Relaxed structures from a DFT study of AlMe2(OiPr) adsorbed on Si(110), with one H on each top Si atom

They can include metastable forms and reference structures, such as a clean host or a free molecule. Learned potentials proposed many of the starting structures, and made any amorphous part.

A slab (AlC5H37OSi60), relaxed in r2SCAN+rVV10 with the first 24 atoms held:
104
Lattice="11.531 0 0 0 10.8715 0 0 0 34" pbc="T T F"
H 0 0.874 5
H 3.844 0.874 5
H 7.687 0.874 5
H 1.922 3.203 5
H 5.766 3.203 5
H 9.609 3.203 5
H 0 6.309 5
H 3.844 6.309 5
H 7.687 6.309 5
H 1.922 8.639 5
H 5.766 8.639 5
H 9.609 8.639 5
Si 0 0 6.214
Si 3.844 0 6.214
Si 7.687 0 6.214
Si 1.922 4.077 6.214
Si 5.766 4.077 6.214
Si 9.609 4.077 6.214
Si 0 5.436 6.214
Si 3.844 5.436 6.214
Si 7.687 5.436 6.214
Si 1.922 9.513 6.214
Si 5.766 9.513 6.214
Si 9.609 9.513 6.214
Si 0 1.36 8.128
Si 3.845 1.358 8.129
Si 7.688 1.359 8.129
Si 1.923 2.718 8.129
Si 5.766 2.718 8.127
Si 9.609 2.718 8.131
Si 0 6.797 8.125
Si 3.844 6.798 8.128
Si 7.688 6.796 8.13
Si 1.922 8.155 8.129
Si 5.767 8.156 8.131
Si 9.609 8.155 8.13
Si 3.844 -0.001 10.049
Si 11.529 0.002 10.047
Si 1.925 4.079 10.047
Si 5.766 4.08 10.042
Si 0.002 5.436 10.039
Si 3.845 5.439 10.047
Si 1.921 9.514 10.049
Si 7.69 0.003 10.051
Si 9.61 4.08 10.051
Si 7.688 5.438 10.051
Si 5.768 9.514 10.052
Si 9.609 9.511 10.051
Si 0.004 1.364 11.964
Si 3.844 1.358 11.969
Si 7.687 1.367 11.97
Si 1.925 2.722 11.968
Si 5.763 2.721 11.958
Si 9.612 2.725 11.978
Si 0.003 6.788 11.956
Si 3.845 6.796 11.969
Si 7.688 6.793 11.976
Si 1.922 8.153 11.966
Si 5.768 8.156 11.974
Si 9.613 8.152 11.973
Si 7.69 0.001 13.879
Si 1.925 4.082 13.885
Si 5.755 4.075 13.874
Si 9.616 4.125 13.88
Si 0.021 5.445 13.883
Si 3.842 5.429 13.88
Si 7.669 5.431 13.897
Si 1.923 9.518 13.878
Si 5.769 9.527 13.885
Si 9.614 9.534 13.875
Si 0.009 10.868 13.871
Si 3.844 10.864 13.882
H 0.053 6.375 15.042
H 0.015 0.88 15.074
H 3.839 0.867 15.094
H 7.699 0.878 15.092
H 1.923 3.207 15.096
H 5.736 3.181 15.068
H 9.615 3.208 15.089
H 3.848 6.301 15.094
H 7.663 6.311 15.105
H 1.917 8.648 15.094
H 5.775 8.654 15.099
H 9.61 8.671 15.095
H 9.791 6.933 16.313
H 7.04 4.298 16.92
H 0.177 2.276 17.129
H 7.215 2.558 17.143
H 10.306 1.199 17.193
Al 9.542 3.66 17.244
O 10.326 5.171 17.195
H 0.606 7.045 17.153
C 10.042 6.547 17.314
C 7.603 3.531 17.456
C 10.717 2.14 17.567
H 7.949 6.334 17.849
C 11.289 7.265 17.803
H 11.135 8.347 17.823
C 8.855 6.808 18.23
H 8.666 7.88 18.319
H 7.352 3.644 18.517
H 10.86 2.015 18.647
H 0.01 6.93 18.812
H 9.059 6.414 19.229

A slab (AlC5H37OSi60), relaxed in r2SCAN+rVV10 with the first 24 atoms held:
104
Lattice="11.531 0 0 0 10.8715 0 0 0 34" pbc="T T F"
H 0 0.874 5
H 3.844 0.874 5
H 7.687 0.874 5
H 1.922 3.203 5
H 5.766 3.203 5
H 9.609 3.203 5
H 0 6.309 5
H 3.844 6.309 5
H 7.687 6.309 5
H 1.922 8.639 5
H 5.766 8.639 5
H 9.609 8.639 5
Si 0 0 6.214
Si 3.844 0 6.214
Si 7.687 0 6.214
Si 1.922 4.077 6.214
Si 5.766 4.077 6.214
Si 9.609 4.077 6.214
Si 0 5.436 6.214
Si 3.844 5.436 6.214
Si 7.687 5.436 6.214
Si 1.922 9.513 6.214
Si 5.766 9.513 6.214
Si 9.609 9.513 6.214
Si 0.001 1.358 8.129
Si 3.844 1.358 8.128
Si 7.687 1.358 8.129
Si 1.922 2.717 8.125
Si 5.766 2.717 8.129
Si 9.61 2.717 8.13
Si 0 6.796 8.129
Si 3.845 6.795 8.13
Si 7.687 6.796 8.125
Si 1.923 8.154 8.13
Si 5.766 8.154 8.13
Si 9.609 8.154 8.128
Si 3.845 0 10.047
Si 1.922 4.079 10.038
Si 5.765 4.079 10.048
Si 9.61 4.077 10.049
Si 0 5.436 10.047
Si 7.688 5.436 10.041
Si 9.611 9.513 10.048
Si 0.002 10.87 10.049
Si 7.686 10.869 10.047
Si 3.844 5.437 10.051
Si 1.924 9.51 10.052
Si 5.764 9.509 10.053
Si 0.002 1.359 11.968
Si 3.84 1.36 11.965
Si 7.691 1.355 11.967
Si 1.921 2.723 11.953
Si 5.768 2.712 11.966
Si 9.611 2.718 11.969
Si 0.001 6.79 11.971
Si 3.844 6.783 11.982
Si 7.687 6.8 11.954
Si 1.924 8.148 11.973
Si 5.761 8.156 11.98
Si 9.613 8.154 11.967
Si 3.835 0 13.88
Si 1.916 4.06 13.88
Si 5.777 4.118 13.856
Si 9.613 4.083 13.883
Si 0.007 5.42 13.882
Si 3.829 5.417 13.904
Si 7.708 5.446 13.87
Si 1.921 9.519 13.881
Si 5.761 9.531 13.892
Si 9.61 9.52 13.879
Si 0 10.864 13.88
Si 7.69 10.865 13.879
H 1.895 3.139 15.05
H -0.001 0.865 15.094
H 3.811 0.894 15.078
H 7.704 0.883 15.079
H 5.808 3.199 15.066
H 9.597 3.214 15.1
H 0.009 6.294 15.096
H 3.848 6.312 15.1
H 7.71 6.348 15.058
H 1.925 8.648 15.097
H 9.611 8.647 15.092
H 5.76 8.658 15.106
H 2.219 5.098 16.519
H 5.43 0.922 16.788
O 3.704 3.772 16.957
H 6.319 5.911 17.021
Al 5.377 3.49 17.128
H 7.627 4.743 17.219
H 6.991 1.501 17.378
H 1.254 3.012 17.445
C 2.68 4.627 17.403
C 5.91 1.641 17.454
C 6.596 4.971 17.504
H 3.963 6.335 17.765
C 1.613 3.803 18.105
C 3.215 5.74 18.292
H 0.767 4.426 18.4
H 5.621 1.362 18.474
H 6.606 5.165 18.583
H 2.409 6.404 18.609
H 2.031 3.334 19
H 3.68 5.317 19.188

A slab (AlC5H37OSi60), relaxed in r2SCAN+rVV10 with the first 24 atoms held:
104
Lattice="11.531 0 0 0 10.8715 0 0 0 34" pbc="T T F"
H 0 0.874 5
H 3.844 0.874 5
H 7.687 0.874 5
H 1.922 3.203 5
H 5.766 3.203 5
H 9.609 3.203 5
H 0 6.309 5
H 3.844 6.309 5
H 7.687 6.309 5
H 1.922 8.639 5
H 5.766 8.639 5
H 9.609 8.639 5
Si 0 0 6.214
Si 3.844 0 6.214
Si 7.687 0 6.214
Si 1.922 4.077 6.214
Si 5.766 4.077 6.214
Si 9.609 4.077 6.214
Si 0 5.436 6.214
Si 3.844 5.436 6.214
Si 7.687 5.436 6.214
Si 1.922 9.513 6.214
Si 5.766 9.513 6.214
Si 9.609 9.513 6.214
Si 0 1.358 8.129
Si 3.844 1.358 8.13
Si 7.688 1.36 8.127
Si 1.922 2.716 8.124
Si 5.764 2.718 8.13
Si 9.61 2.718 8.129
Si 0 6.796 8.129
Si 3.844 6.797 8.128
Si 7.687 6.796 8.127
Si 1.921 8.155 8.131
Si 5.766 8.154 8.128
Si 9.609 8.154 8.129
Si -0.001 0 10.048
Si 7.69 0 10.043
Si 1.921 4.079 10.037
Si 5.763 4.079 10.049
Si 9.61 4.081 10.047
Si 3.841 5.44 10.047
Si 7.686 5.436 10.045
Si 5.768 9.513 10.047
Si 3.844 10.869 10.05
Si 0.001 5.439 10.05
Si 1.92 9.511 10.054
Si 9.61 9.51 10.052
Si 0.002 1.362 11.966
Si 3.843 1.36 11.967
Si 7.685 1.36 11.96
Si 1.924 2.722 11.951
Si 5.765 2.72 11.968
Si 9.61 2.717 11.965
Si -0.001 6.788 11.979
Si 3.842 6.8 11.967
Si 7.688 6.792 11.965
Si 1.917 8.158 11.98
Si 5.765 8.154 11.967
Si 9.609 8.152 11.976
Si 11.518 0.002 13.881
Si 1.94 4.076 13.863
Si 5.766 4.083 13.883
Si 9.615 4.106 13.867
Si 0.024 5.421 13.9
Si 3.849 5.431 13.874
Si 7.681 5.434 13.885
Si 1.913 9.533 13.892
Si 5.758 9.522 13.876
Si 9.6 9.525 13.884
Si 3.839 10.87 13.883
Si 7.676 10.866 13.868
H 1.974 3.173 15.042
H 3.849 0.875 15.094
H 7.661 0.885 15.064
H 11.495 0.891 15.083
H 5.764 3.211 15.099
H 9.596 3.171 15.062
H 0.031 6.307 15.101
H 3.841 6.3 15.091
H 7.681 6.328 15.08
H 1.913 8.661 15.106
H 5.764 8.651 15.091
H 9.602 8.656 15.101
H 1.582 1.765 16.444
H 9.879 5.826 16.82
H 9.201 0.821 16.968
O 0.208 3.121 17.109
Al 10.044 3.264 17.197
H 7.859 1.913 17.317
H 2.717 3.78 17.34
H 8.306 5.162 17.27
C 1.242 2.208 17.394
C 9.382 5.081 17.444
C 8.911 1.708 17.536
H 11.496 0.512 17.826
C 2.409 2.969 18.002
H 3.264 2.309 18.167
C 0.776 1.074 18.293
H 1.596 0.382 18.497
H 9.557 5.385 18.483
H 8.969 1.435 18.596
H 2.114 3.405 18.96
H 0.418 1.469 19.248

The free adsorbate (AlC5H13O), relaxed in r2SCAN+rVV10:
20
AlC5H13O
Al -0.048 1.447 -0.208
C 1.062 2.983 0.209
H 1.413 3.477 -0.702
H 1.942 2.707 0.792
H 0.511 3.742 0.771
C -1.795 1.533 -1.067
H -1.987 2.505 -1.527
H -2.597 1.363 -0.34
H -1.917 0.771 -1.84
C -0.36 -1.908 1.449
C 0.065 -1.384 0.087
C 1.132 -2.259 -0.548
O 0.574 -0.071 0.229
H -0.753 -2.923 1.373
H -1.133 -1.271 1.882
H 0.498 -1.914 2.125
H -0.818 -1.372 -0.573
H 1.423 -1.864 -1.521
H 2.017 -2.282 0.091
H 0.771 -3.281 -0.682
